Relaxed point defects in Ga7Te10 (R32)

Each is one defect in a periodic cell, named by the atoms that it adds and removes. Nearby atoms may have rearranged, and its site needn't be the most stable one. Unless it was free, the lattice is the bulk crystal's, which may come from another functional.

Sb in place of one Te atom (Ga28SbTe39, charge -1), relaxed in r2SCAN+rVV10:
68
Lattice="-7.1944 -12.461 0 -14.3887 0 0 0 -8.3073 -11.9242" pbc="T T T"
Te -14.413 -16.623 -11.889
Te -18.643 -15.667 -11.899
Sb -5.689 -8.412 -11.715
Te -17.253 -19.103 -10.811
Ga -14.552 -19.121 -10.83
Te -10.801 -17.882 -10.815
Ga -12.214 -15.634 -10.786
Ga -16.36 -15.216 -10.764
Te -15.142 -12.855 -10.799
Ga -14.37 -8.286 -10.688
Ga -8.449 -16.653 -10.46
Ga -2.982 -11.411 -10.46
Ga -10.204 -9.277 -10.459
Te -12.617 -10.034 -9.668
Te -2.359 -8.962 -9.651
Te -20.966 -18.355 -9.633
Te -8.407 -14.578 -8.946
Te -4.751 -12.454 -8.932
Te -8.472 -10.346 -8.895
Te -12.614 -14.893 -8.251
Te -16.765 -15.958 -8.22
Te -6.578 -6.504 -8.217
Ga -10.201 -15.62 -7.442
Ga -17.34 -13.503 -7.432
Ga -8.389 -8.246 -7.429
Ga -14.381 -16.606 -7.174
Te -15.104 -12.076 -7.08
Ga -16.338 -9.731 -7.121
Ga -12.169 -9.324 -7.131
Te -10.778 -7.067 -7.084
Ga -14.622 -5.906 -7.105
Te -2.88 -5.807 -7.062
Te -4.232 -9.286 -5.98
Te -14.375 -8.32 -5.994
Te -7.195 -12.464 -5.927
Te -11.463 -11.511 -5.938
Te -13.113 -4.162 -5.937
Te -10.093 -14.952 -4.857
Ga -7.441 -14.868 -4.799
Te -17.968 -13.709 -4.846
Ga -4.983 -11.465 -4.81
Ga -9.179 -11.061 -4.796
Te -7.925 -8.721 -4.829
Ga -7.19 -4.115 -4.716
Ga -15.594 -12.511 -4.481
Ga -10.148 -7.28 -4.492
Ga -3.037 -5.138 -4.484
Te -5.446 -5.885 -3.698
Te -9.566 -4.826 -3.69
Te -13.775 -14.223 -3.643
Te -15.579 -10.442 -2.964
Te -11.936 -8.341 -2.99
Te -15.639 -6.181 -2.969
Te -9.581 -11.846 -2.268
Te -5.397 -10.736 -2.282
Te -13.774 -2.387 -2.265
Ga -17.375 -11.491 -1.454
Ga -10.156 -9.389 -1.465
Ga -15.629 -4.107 -1.463
Ga -7.179 -12.444 -1.233
Ga -9.153 -5.592 -1.158
Te -7.929 -7.946 -1.127
Ga -5.027 -5.182 -1.144
Te -3.612 -2.928 -1.125
Te -10.026 -1.662 -1.093
Ga -7.328 -1.65 -1.04
Te -11.439 -5.151 -0.025
Te -7.218 -4.19 -0.027

Sb in place of one Te atom (Ga28SbTe39, charge +1), relaxed in r2SCAN+rVV10:
68
Lattice="-7.1944 -12.461 0 -14.3887 0 0 0 -8.3073 -11.9242" pbc="T T T"
Te -14.417 -16.658 -11.903
Te -4.266 -15.673 -11.909
Sb -6.317 -8.84 -10.96
Te -10.835 -17.933 -10.876
Te -17.396 -19.039 -10.785
Ga -12.203 -15.662 -10.797
Ga -16.378 -15.218 -10.763
Te -15.114 -12.891 -10.821
Ga -14.414 -8.284 -10.746
Ga -14.729 -18.958 -10.645
Ga -8.47 -16.699 -10.492
Ga -2.944 -11.46 -10.459
Ga -10.355 -9.209 -10.515
Te -12.683 -10.038 -9.677
Te -21.008 -18.384 -9.647
Te -2.351 -9.006 -9.649
Te -8.224 -10.074 -9.156
Te -8.46 -14.6 -9.018
Te -4.737 -12.475 -8.94
Te -12.573 -14.844 -8.284
Te -16.767 -15.907 -8.203
Te -6.567 -6.328 -8.123
Ga -10.191 -15.66 -7.456
Ga -17.318 -13.455 -7.404
Ga -8.356 -8.069 -7.382
Ga -12.174 -9.258 -7.163
Ga -14.392 -16.398 -7.105
Ga -16.306 -9.747 -7.113
Te -10.768 -7.01 -7.114
Ga -14.624 -5.912 -7.102
Te -2.879 -5.839 -7.077
Te -15.053 -12.08 -7.039
Te -10.967 -11.458 -6.526
Te -20.301 -16.602 -5.993
Te -7.109 -12.472 -5.965
Te -4.185 -9.276 -5.961
Te -14.354 -8.329 -5.969
Te -10.089 -14.946 -4.885
Te -7.873 -8.676 -4.854
Ga -7.441 -14.871 -4.837
Te -17.938 -13.71 -4.821
Ga -4.939 -11.464 -4.809
Ga -9.053 -11.044 -4.849
Ga -7.158 -4.03 -4.64
Ga -10.131 -7.252 -4.517
Ga -3.023 -5.132 -4.507
Ga -15.596 -12.483 -4.447
Te -5.441 -5.853 -3.715
Te -9.56 -4.796 -3.696
Te -13.746 -14.131 -3.506
Te -11.918 -8.42 -3.099
Te -15.638 -6.185 -2.987
Te -15.53 -10.452 -2.877
Te -9.599 -11.829 -2.356
Te -5.416 -10.727 -2.299
Te -13.793 -2.401 -2.303
Ga -10.141 -9.382 -1.517
Ga -15.638 -4.113 -1.481
Ga -17.4 -11.46 -1.44
Ga -7.198 -12.464 -1.29
Te -7.92 -7.972 -1.152
Ga -9.195 -5.647 -1.19
Ga -4.997 -5.184 -1.166
Te -3.621 -2.919 -1.109
Te -10.171 -1.663 -1.109
Ga -7.517 -1.821 -1.035
Te -11.526 -5.224 -0.164
Te -7.244 -4.284 -0.036

Sb in place of one Te atom (Ga28SbTe39, atomic moments summing to 0.5 μB), relaxed in r2SCAN+rVV10:
68
Lattice="-7.1944 -12.461 0 -14.3887 0 0 0 -8.3073 -11.9242" pbc="T T T"
Te -14.416 -16.61 -11.914
Te -4.276 -15.653 -11.893
Sb -5.982 -8.606 -11.391
Te -17.342 -19.07 -10.821
Ga -14.665 -19.006 -10.775
Te -10.818 -17.888 -10.839
Ga -12.208 -15.631 -10.79
Ga -16.379 -15.21 -10.765
Te -15.135 -12.864 -10.806
Ga -14.348 -8.289 -10.702
Ga -8.456 -16.668 -10.472
Ga -2.962 -11.418 -10.46
Ga -10.24 -9.251 -10.489
Te -12.611 -10.054 -9.662
Te -2.33 -8.971 -9.655
Te -20.981 -18.359 -9.632
Te -8.27 -10.182 -9.076
Te -8.433 -14.579 -8.982
Te -4.752 -12.438 -8.938
Te -12.601 -14.85 -8.268
Te -16.773 -15.931 -8.215
Te -6.592 -6.409 -8.201
Ga -10.202 -15.627 -7.454
Ga -17.342 -13.476 -7.428
Ga -8.371 -8.181 -7.434
Ga -14.385 -16.504 -7.154
Te -15.095 -12.067 -7.073
Ga -16.325 -9.72 -7.117
Ga -12.169 -9.309 -7.132
Te -10.77 -7.06 -7.113
Ga -14.627 -5.907 -7.1
Te -2.885 -5.811 -7.07
Te -11.331 -11.531 -6.107
Te -7.181 -12.464 -5.964
Te -4.206 -9.269 -5.961
Te -14.362 -8.319 -5.977
Te -13.115 -4.153 -5.959
Te -10.094 -14.948 -4.871
Te -7.909 -8.712 -4.858
Ga -7.442 -14.862 -4.822
Te -17.968 -13.699 -4.846
Ga -4.989 -11.459 -4.829
Ga -9.141 -11.06 -4.818
Ga -7.182 -4.099 -4.69
Ga -15.6 -12.502 -4.482
Ga -10.141 -7.275 -4.52
Ga -3.039 -5.134 -4.495
Te -5.446 -5.88 -3.7
Te -9.574 -4.819 -3.708
Te -13.76 -14.19 -3.619
Te -11.932 -8.362 -3.04
Te -15.651 -6.182 -2.973
Te -15.529 -10.466 -2.918
Te -9.578 -11.821 -2.284
Te -5.415 -10.716 -2.307
Te -13.791 -2.389 -2.285
Ga -17.4 -11.467 -1.468
Ga -10.153 -9.366 -1.488
Ga -15.639 -4.107 -1.47
Ga -7.171 -12.446 -1.251
Ga -9.182 -5.608 -1.184
Ga -5.021 -5.169 -1.153
Te -7.93 -7.947 -1.139
Te -3.62 -2.913 -1.121
Te -10.113 -1.653 -1.118
Ga -7.44 -1.739 -1.096
Te -11.478 -5.167 -0.086
Te -7.244 -4.217 -0.043

V in place of one Te atom (Ga28Te39V, charge -1, atomic moments summing to 3.1 μB), loosely relaxed in r2SCAN+rVV10:
68
Lattice="-7.1944 -12.461 0 -14.3887 0 0 0 -8.3073 -11.9242" pbc="T T T"
Te -17.27 -19.147 -10.86
Ga -14.62 -19.031 -10.831
Te -10.789 -17.929 -10.801
Ga -12.187 -15.673 -10.768
Ga -16.332 -15.224 -10.791
Te -15.106 -12.877 -10.813
Ga -14.349 -8.217 -10.629
Ga -2.928 -11.392 -10.539
Ga -10.186 -9.334 -10.488
Ga -8.511 -16.619 -10.316
Te -12.608 -10.043 -9.683
Te -2.338 -8.957 -9.64
Te -20.998 -18.3 -9.498
Te -4.683 -12.461 -8.996
Te -8.386 -10.357 -8.982
Te -8.503 -14.556 -8.823
Te -16.814 -15.983 -8.266
Te -12.706 -14.9 -8.316
Te -6.581 -6.566 -8.303
Ga -17.266 -13.497 -7.482
Ga -8.409 -8.279 -7.478
Ga -14.392 -16.634 -7.262
Te -15.027 -12.066 -7.152
Ga -16.327 -9.744 -7.115
Ga -12.199 -9.457 -7.065
Te -10.795 -7.155 -7.076
Ga -14.828 -5.852 -7.03
Ga -10.306 -15.148 -6.885
Te -3.011 -5.56 -6.932
Te -11.116 -11.836 -6.186
Te -7.039 -12.568 -5.979
Te -14.396 -8.327 -5.998
Te -4.173 -9.294 -5.924
Te -13.543 -4.249 -5.444
Te -17.85 -13.748 -4.884
Ga -8.94 -11.132 -4.921
Te -7.86 -8.727 -4.89
Ga -4.92 -11.517 -4.83
Ga -7.17 -4.312 -4.792
Ga -8.114 -14.759 -4.613
Ga -15.495 -12.529 -4.572
Ga -10.107 -7.353 -4.507
V -10.71 -14.24 -4.373
Ga -3.177 -4.404 -4.416
Te -13.66 -14.348 -3.773
Te -5.394 -5.953 -3.737
Te -9.559 -4.882 -3.703
Te -11.908 -8.462 -3.057
Te -15.695 -6.001 -3.15
Te -15.527 -10.5 -3.005
Te -9.484 -11.877 -2.389
Te -5.366 -10.773 -2.302
Te -13.703 -2.348 -2.249
Ga -17.35 -11.526 -1.514
Ga -10.146 -9.434 -1.456
Ga -15.503 -4.076 -1.469
Ga -4.982 -5.171 -1.257
Te -3.541 -2.916 -1.265
Ga -7.126 -12.48 -1.183
Ga -9.12 -5.642 -1.173
Ga -7.331 -1.811 -1.185
Te -9.994 -1.706 -1.162
Te -7.923 -7.999 -1.035
Te -18.499 -7.374 -0.193
Te -11.428 -5.221 -0.089
Te -14.384 -8.321 -0.042
Te -7.15 -4.214 -0.038
Te -5.871 -0.023 -0.033

V in place of one Te atom (Ga28Te39V, charge +1, atomic moments summing to 1.8 μB), relaxed in r2SCAN+rVV10:
68
Lattice="-7.1944 -12.461 0 -14.3887 0 0 0 -8.3073 -11.9242" pbc="T T T"
Te -14.349 -16.488 -11.859
Te -18.616 -15.691 -11.835
Te -10.834 -17.86 -10.891
Te -17.419 -19.067 -10.84
Ga -14.214 -18.935 -10.752
Ga -12.142 -15.541 -10.772
Te -15.113 -12.831 -10.76
Ga -16.343 -15.182 -10.718
Ga -14.454 -8.273 -10.689
Ga -8.429 -16.695 -10.478
Ga -10.509 -9.248 -10.488
Ga -2.945 -11.431 -10.412
Te -20.983 -18.39 -9.613
Te -12.77 -10.075 -9.586
Te -2.406 -8.972 -9.585
Te -8.207 -9.941 -9.454
Te -8.406 -14.599 -9.005
Te -4.699 -12.465 -8.862
Te -16.7 -15.944 -8.184
Te -12.524 -14.835 -8.235
Te -6.414 -6.449 -8.149
Ga -8.34 -8.127 -7.559
Ga -10.139 -15.645 -7.433
Ga -17.278 -13.501 -7.354
Ga -14.294 -16.535 -7.19
Te -10.749 -7.04 -7.174
Ga -16.289 -9.735 -7.066
Ga -12.148 -9.292 -7.085
Ga -14.583 -5.889 -7.065
Te -2.832 -5.825 -7.058
Te -15.048 -12.072 -6.964
Te -11.222 -11.549 -6.243
Te -7.155 -12.5 -5.989
Te -14.338 -8.31 -5.941
Te -13.03 -4.173 -5.929
Te -4.046 -9.261 -5.724
Te -7.874 -8.721 -4.98
Te -10.04 -14.965 -4.855
Ga -4.956 -11.519 -4.88
Ga -9.103 -11.06 -4.864
Ga -7.403 -14.904 -4.828
Te -17.934 -13.756 -4.766
Ga -7.104 -4.239 -4.752
Ga -10.092 -7.285 -4.582
Ga -2.964 -5.151 -4.482
Ga -15.526 -12.655 -4.387
Te -13.602 -14.338 -3.783
Te -5.354 -5.954 -3.704
Te -9.501 -4.844 -3.749
Te -11.897 -8.319 -3.078
Te -15.607 -6.18 -2.917
Te -15.386 -10.827 -2.503
Te -5.562 -10.696 -2.397
Te -9.607 -11.798 -2.335
Te -13.787 -2.374 -2.283
Ga -17.698 -11.497 -1.454
Ga -10.131 -9.335 -1.528
Ga -15.612 -4.089 -1.436
Ga -7.247 -12.467 -1.242
Ga -9.135 -5.604 -1.217
Ga -4.951 -5.243 -1.161
Ga -7.007 -1.842 -1.176
Te -7.902 -7.954 -1.144
Te -3.628 -2.929 -1.065
Te -10.208 -1.689 -1.103
Te -11.409 -5.1 -0.103
Te -7.157 -4.285 -0.073
V -15.43 -12.454 -0.03

V in place of one Te atom (Ga28Te39V, atomic moments summing to 2.5 μB), loosely relaxed in r2SCAN+rVV10:
68
Lattice="-7.1944 -12.461 0 -14.3887 0 0 0 -8.3073 -11.9242" pbc="T T T"
Te -14.353 -16.494 -11.861
Te -18.58 -15.706 -11.915
Te -10.838 -17.863 -10.88
Te -17.405 -19.058 -10.822
Ga -14.121 -18.971 -10.762
Ga -12.162 -15.548 -10.775
Te -15.124 -12.824 -10.775
Ga -16.341 -15.183 -10.739
Ga -14.428 -8.285 -10.686
Ga -8.438 -16.698 -10.472
Ga -10.456 -9.237 -10.523
Ga -2.952 -11.421 -10.423
Te -20.982 -18.385 -9.617
Te -12.742 -10.068 -9.595
Te -2.401 -8.963 -9.598
Te -8.238 -9.997 -9.393
Te -8.409 -14.602 -8.996
Te -4.71 -12.471 -8.889
Te -16.724 -15.934 -8.208
Te -12.55 -14.856 -8.227
Te -6.42 -6.452 -8.106
Ga -8.343 -8.15 -7.556
Ga -10.156 -15.643 -7.436
Ga -17.287 -13.49 -7.37
Ga -14.335 -16.552 -7.188
Te -10.741 -7.04 -7.151
Ga -16.291 -9.737 -7.078
Ga -12.145 -9.288 -7.105
Ga -14.588 -5.894 -7.072
Te -2.836 -5.823 -7.056
Te -15.057 -12.071 -6.979
Te -11.255 -11.539 -6.196
Te -7.158 -12.489 -5.975
Te -14.34 -8.313 -5.948
Te -13.039 -4.169 -5.939
Te -4.075 -9.274 -5.774
Te -7.888 -8.723 -4.958
Te -10.044 -14.957 -4.861
Ga -4.952 -11.519 -4.853
Ga -9.112 -11.056 -4.85
Ga -7.406 -14.897 -4.828
Te -17.927 -13.756 -4.792
Ga -7.144 -4.214 -4.754
Ga -10.105 -7.291 -4.564
Ga -2.977 -5.142 -4.483
Ga -15.528 -12.641 -4.385
Te -13.607 -14.338 -3.803
Te -5.375 -5.932 -3.729
Te -9.524 -4.849 -3.723
Te -11.913 -8.316 -3.054
Te -15.61 -6.176 -2.93
Te -15.404 -10.782 -2.562
Te -5.526 -10.707 -2.377
Te -9.602 -11.803 -2.319
Te -13.79 -2.374 -2.285
Ga -10.139 -9.341 -1.518
Ga -17.627 -11.517 -1.427
Ga -15.623 -4.084 -1.448
Ga -7.226 -12.457 -1.24
Ga -9.136 -5.605 -1.196
Ga -4.972 -5.242 -1.172
Ga -6.94 -1.809 -1.153
Te -7.911 -7.964 -1.138
Te -3.634 -2.93 -1.077
Te -10.196 -1.699 -1.119
Te -7.159 -4.289 -0.071
V -15.386 -12.453 -0.01
Te -11.379 -5.09 -0.031

V in place of one Te atom (Ga28Te39V, charge -2, atomic moments summing to 2.5 μB), loosely relaxed in r2SCAN+rVV10:
68
Lattice="-7.1944 -12.461 0 -14.3887 0 0 0 -8.3073 -11.9242" pbc="T T T"
Te -4.286 -15.648 -11.893
Te -17.275 -19.148 -10.869
Ga -14.623 -19.029 -10.82
Te -10.806 -17.922 -10.795
Ga -12.201 -15.66 -10.766
Ga -16.374 -15.223 -10.792
Te -15.115 -12.89 -10.809
Ga -14.346 -8.207 -10.662
Ga -2.913 -11.39 -10.544
Ga -10.198 -9.329 -10.489
Ga -8.506 -16.607 -10.328
Te -12.615 -10.034 -9.685
Te -2.332 -8.956 -9.657
Te -21.002 -18.304 -9.533
Te -4.68 -12.408 -8.977
Te -8.405 -10.35 -8.972
Te -8.587 -14.508 -8.903
Te -16.809 -15.989 -8.255
Te -12.687 -14.919 -8.303
Te -6.585 -6.56 -8.288
Ga -17.274 -13.497 -7.486
Ga -8.428 -8.27 -7.47
Ga -14.393 -16.624 -7.246
Te -15.036 -12.05 -7.141
Ga -16.311 -9.705 -7.111
Ga -12.198 -9.454 -7.064
Te -10.807 -7.137 -7.092
Ga -14.713 -5.779 -6.978
Ga -10.255 -15.143 -6.867
Te -2.912 -5.528 -6.905
Te -11.177 -11.823 -6.152
Te -7.072 -12.557 -5.965
Te -14.373 -8.303 -5.982
Te -4.156 -9.256 -5.908
Te -13.278 -4.043 -5.774
Te -17.857 -13.718 -4.889
Ga -4.946 -11.492 -4.852
Ga -8.984 -11.135 -4.919
Te -7.907 -8.73 -4.882
Ga -7.175 -4.318 -4.774
Ga -7.991 -14.915 -4.685
Ga -15.494 -12.524 -4.564
Ga -10.139 -7.326 -4.513
Ga -3.125 -4.509 -4.358
V -10.612 -14.355 -4.312
Te -13.652 -14.348 -3.77
Te -5.439 -5.998 -3.73
Te -9.583 -4.861 -3.695
Te -11.91 -8.474 -3.057
Te -15.515 -10.488 -3.002
Te -15.816 -6.14 -3.03
Te -9.473 -11.878 -2.374
Te -5.374 -10.778 -2.309
Te -13.672 -2.394 -2.257
Ga -17.352 -11.517 -1.527
Ga -15.483 -4.154 -1.505
Ga -10.146 -9.432 -1.447
Ga -4.976 -5.203 -1.269
Te -3.527 -2.944 -1.272
Ga -7.109 -12.527 -1.206
Ga -9.142 -5.64 -1.171
Ga -7.339 -1.808 -1.197
Te -9.998 -1.696 -1.161
Te -7.927 -7.994 -1.062
Te -11.481 -5.221 -0.138
Te -7.161 -4.207 -0.064
Te -14.413 -8.321 -0.028
Te -5.877 -0.026 -0.026

V in place of one Te atom (Ga28Te39V, charge +3, atomic moments summing to 1.8 μB), relaxed in r2SCAN+rVV10:
68
Lattice="-7.1944 -12.461 0 -14.3887 0 0 0 -8.3073 -11.9242" pbc="T T T"
Te -5.851 -8.342 -11.921
Te -10.721 -13.698 -11.135
Te -17.267 -19.099 -10.915
Ga -16.205 -15.152 -10.897
Ga -14.626 -19.057 -10.823
Te -10.735 -18.064 -10.761
Te -15.039 -12.788 -10.849
Ga -14.358 -8.151 -10.587
Ga -12.201 -15.895 -10.504
Ga -2.874 -11.308 -10.517
Ga -10.176 -9.273 -10.49
Ga -8.47 -16.75 -10.378
Te -12.603 -9.964 -9.659
Te -2.35 -8.892 -9.612
Te -20.95 -18.232 -9.359
Te -8.908 -14.415 -9.139
Te -4.69 -12.419 -9.094
Te -8.402 -10.35 -8.997
Te -16.979 -15.944 -8.479
Te -6.639 -6.545 -8.274
Te -12.872 -14.95 -8.165
Ga -17.296 -13.483 -7.544
Ga -8.432 -8.291 -7.473
Ga -14.688 -16.696 -7.257
Te -15.051 -12.077 -7.18
Ga -16.383 -9.789 -7.107
Ga -12.248 -9.411 -7.052
Te -10.814 -7.157 -7.032
Te -3.057 -5.461 -6.969
Ga -14.894 -5.949 -6.947
Ga -10.53 -15.122 -6.718
Te -11.132 -11.824 -6.216
Te -7.056 -12.668 -6.037
Te -4.243 -9.337 -5.968
Te -14.457 -8.393 -5.931
Te -17.852 -13.808 -4.95
Ga -8.918 -11.133 -5.009
Te -13.846 -4.468 -5.042
Ga -4.927 -11.582 -4.881
Te -7.855 -8.74 -4.893
Ga -7.405 -4.214 -4.777
Ga -15.537 -12.513 -4.601
Ga -8.169 -14.635 -4.485
Ga -10.115 -7.398 -4.475
Ga -3.377 -4.323 -4.457
V -10.76 -14.093 -4.151
Te -5.547 -5.878 -3.882
Te -13.698 -14.317 -3.781
Te -9.696 -4.927 -3.535
Te -15.766 -5.908 -3.18
Te -15.537 -10.516 -3.004
Te -11.941 -8.339 -2.937
Te -9.485 -11.882 -2.475
Te -5.358 -10.786 -2.368
Te -13.67 -2.266 -2.229
Ga -17.361 -11.567 -1.546
Ga -4.95 -5.075 -1.452
Ga -15.487 -3.936 -1.456
Ga -10.186 -9.446 -1.449
Te -3.506 -2.817 -1.364
Ga -7.124 -12.398 -1.159
Ga -8.85 -5.717 -1.174
Ga -7.339 -1.765 -1.189
Te -9.991 -1.747 -1.135
Te -7.828 -8.137 -1.042
Te -17.828 -7.178 -1.001
Te -6.992 -4.205 -0.052
Te -14.25 -8.312 -0.026

V in place of one Te atom (Ga28Te39V, charge +2, atomic moments summing to 2.5 μB), loosely relaxed in r2SCAN+rVV10:
68
Lattice="-7.1944 -12.461 0 -14.3887 0 0 0 -8.3073 -11.9242" pbc="T T T"
Te -17.313 -18.948 -10.934
Ga -16.329 -15.19 -10.879
Te -15.022 -12.886 -10.926
Ga -14.669 -19.048 -10.781
Te -10.765 -17.933 -10.815
Ga -12.167 -15.676 -10.8
Ga -2.829 -11.415 -10.6
Ga -13.671 -8.42 -10.593
Ga -8.392 -16.712 -10.509
Ga -11.024 -9.001 -10.522
Te -1.879 -9.042 -9.861
Te -20.864 -18.316 -9.649
Te -4.67 -12.374 -9.088
Te -8.393 -14.639 -8.993
Te -9.335 -10.299 -8.902
Te -16.773 -16.01 -8.373
Te -12.587 -14.969 -8.286
Te -6.612 -6.61 -8.27
V -11.884 -9.481 -7.842
Ga -17.344 -13.564 -7.601
Ga -10.169 -15.719 -7.492
Ga -8.583 -8.203 -7.492
Ga -14.421 -16.637 -7.26
Te -15.064 -12.192 -7.25
Ga -16.329 -9.852 -7.321
Te -10.895 -6.988 -7.127
Ga -14.578 -5.861 -7.139
Te -2.826 -5.907 -7.116
Te -14.139 -8.503 -6.454
Te -4.196 -9.297 -6.186
Te -7.278 -12.434 -6.067
Te -13.104 -4.175 -5.896
Te -11.516 -11.299 -5.742
Te -18.026 -13.738 -5.013
Ga -4.995 -11.467 -5.013
Te -10.124 -14.994 -4.929
Ga -7.485 -14.847 -4.888
Te -7.963 -8.672 -4.912
Ga -7.203 -4.141 -4.792
Ga -15.654 -12.617 -4.698
Ga -9.069 -11.059 -4.685
Ga -10.149 -7.184 -4.615
Ga -3.037 -5.181 -4.555
Ga -13.127 -9.835 -4.252
Te -5.457 -5.879 -3.75
Te -9.568 -4.779 -3.699
Te -13.88 -14.228 -3.624
Te -15.704 -10.336 -3.393
Te -15.625 -6.223 -3.06
Te -11.905 -8.023 -2.807
Te -5.297 -10.654 -2.481
Te -13.75 -2.373 -2.39
Te -9.42 -11.839 -2.18
Ga -15.571 -4.126 -1.579
Ga -17.323 -11.437 -1.531
Ga -10.074 -9.413 -1.425
Ga -6.881 -12.439 -1.182
Te -7.891 -7.934 -1.176
Ga -9.118 -5.579 -1.173
Ga -4.997 -5.115 -1.218
Te -3.548 -2.903 -1.234
Ga -7.582 -1.775 -1.07
Te -10.238 -1.589 -1.075
Te -4.241 -7.3 -0.066
Te -11.447 -5.186 -0.094
Te -14.371 -8.366 -0.026
Te -7.207 -4.17 -0.007
Te -5.995 -0.046 -0.005

Pd in place of one Ga atom (Ga27PdTe40, charge -1), relaxed in r2SCAN+rVV10:
68
Lattice="-7.1944 -12.461 0 -14.3887 0 0 0 -8.3073 -11.9242" pbc="T T T"
Te -14.395 -16.609 -11.876
Te -17.256 -19.143 -10.779
Ga -14.617 -19.023 -10.763
Te -10.766 -17.813 -10.791
Ga -12.187 -15.592 -10.774
Te -15.184 -12.867 -10.763
Ga -16.385 -15.219 -10.749
Ga -8.39 -16.565 -10.432
Ga -3.06 -11.432 -10.416
Ga -10.169 -9.356 -10.422
Pd -14.41 -8.356 -10.443
Te -20.95 -18.297 -9.786
Te -12.576 -10.145 -9.814
Te -2.527 -8.975 -9.759
Te -8.494 -14.461 -8.953
Te -4.813 -12.591 -8.929
Te -8.32 -10.33 -8.917
Te -16.772 -15.975 -8.206
Te -12.621 -14.849 -8.242
Te -6.552 -6.532 -8.231
Ga -10.208 -15.59 -7.426
Ga -17.356 -13.51 -7.418
Ga -8.394 -8.262 -7.42
Ga -12.211 -9.343 -7.269
Ga -14.574 -5.871 -7.264
Ga -14.366 -16.596 -7.216
Ga -16.403 -9.688 -7.249
Te -15.142 -12.043 -7.102
Te -10.782 -7.093 -7.113
Te -2.851 -5.775 -7.094
Te -14.396 -8.302 -6.116
Te -20.315 -16.592 -5.964
Te -7.188 -12.461 -5.876
Te -11.42 -11.468 -5.94
Te -4.25 -9.297 -5.941
Te -10.091 -14.948 -4.832
Ga -7.437 -14.868 -4.751
Te -17.97 -13.71 -4.826
Te -7.914 -8.694 -4.819
Ga -7.179 -4.141 -4.752
Ga -4.994 -11.468 -4.738
Ga -9.141 -11.043 -4.75
Ga -15.624 -12.466 -4.509
Ga -10.17 -7.297 -4.516
Ga -2.994 -5.138 -4.512
Te -13.771 -14.201 -3.715
Te -5.42 -5.891 -3.741
Te -9.572 -4.822 -3.748
Te -15.606 -10.405 -2.982
Te -11.942 -8.345 -2.989
Te -15.616 -6.188 -2.976
Te -9.508 -11.799 -2.163
Te -5.419 -10.775 -2.163
Te -13.79 -2.402 -2.184
Ga -17.362 -11.469 -1.439
Ga -10.138 -9.329 -1.444
Ga -15.635 -4.137 -1.43
Ga -9.182 -5.555 -1.206
Ga -4.995 -5.199 -1.191
Ga -7.401 -1.737 -1.175
Te -7.923 -7.873 -1.134
Te -3.618 -2.95 -1.127
Te -10.033 -1.654 -1.111
Ga -7.145 -12.505 -0.94
Te -11.48 -5.136 -0.105
Te -7.199 -4.165 -0.078
Te -13.097 -12.443 -0.02
Te -4.256 -7.374 -0.004

Pd in place of one Ga atom (Ga27PdTe40, charge +1), loosely relaxed in r2SCAN+rVV10:
68
Lattice="-7.1944 -12.461 0 -14.3887 0 0 0 -8.3073 -11.9242" pbc="T T T"
Te -7.152 -12.491 -11.902
Te -11.181 -13.396 -11.658
Te -17.275 -19.06 -10.874
Ga -14.634 -19.021 -10.816
Te -10.736 -17.917 -10.797
Ga -16.163 -15.148 -10.823
Te -15.046 -12.767 -10.797
Ga -12.072 -15.637 -10.748
Ga -14.354 -8.361 -10.678
Ga -8.285 -16.942 -10.523
Ga -2.96 -11.404 -10.47
Ga -10.21 -9.252 -10.475
Te -20.818 -18.529 -9.66
Te -12.578 -10.079 -9.667
Te -2.37 -8.963 -9.683
Te -4.75 -12.56 -9.051
Te -8.422 -10.316 -8.975
Te -16.794 -15.892 -8.354
Te -7.909 -15.578 -8.309
Te -12.604 -14.828 -8.264
Te -6.613 -6.527 -8.289
Ga -17.306 -13.434 -7.481
Ga -8.451 -8.247 -7.462
Ga -14.409 -16.589 -7.269
Ga -10.347 -15.813 -7.313
Pd -0.4 -5.624 -7.299
Te -15.102 -11.998 -7.085
Ga -16.363 -9.647 -7.125
Ga -12.263 -9.223 -7.141
Te -10.786 -7.013 -7.102
Te -3.164 -5.957 -7.013
Te -14.468 -8.065 -6.171
Te -4.334 -9.338 -6.077
Te -7.269 -12.55 -5.952
Te -11.575 -11.386 -5.867
Te -13.723 -4.722 -5.012
Te -18.011 -13.74 -4.93
Ga -5.044 -11.5 -4.857
Te -7.927 -8.725 -4.878
Te -10.266 -14.942 -4.78
Ga -9.22 -11.036 -4.845
Ga -7.298 -4.081 -4.79
Ga -7.612 -14.806 -4.609
Ga -3.258 -5.139 -4.568
Ga -15.666 -12.48 -4.52
Ga -10.148 -7.289 -4.527
Te -13.833 -14.2 -3.694
Te -5.61 -5.862 -3.693
Te -9.622 -4.824 -3.692
Te -15.629 -10.384 -3.053
Te -15.595 -5.982 -3.053
Te -11.938 -8.218 -2.939
Te -9.569 -11.754 -2.285
Te -5.412 -10.709 -2.327
Te -13.726 -2.242 -2.196
Ga -17.389 -11.454 -1.52
Ga -10.133 -9.303 -1.469
Ga -15.573 -3.896 -1.398
Ga -7.203 -12.331 -1.189
Ga -9.103 -5.573 -1.175
Ga -4.996 -5.037 -1.242
Te -7.865 -7.901 -1.126
Te -3.577 -2.801 -1.137
Ga -7.422 -1.759 -1.136
Te -10.06 -1.641 -1.125
Te -17.92 -7.178 -0.802
Te -13.1 -12.444 -0.044
Te -14.247 -8.299 -0.001
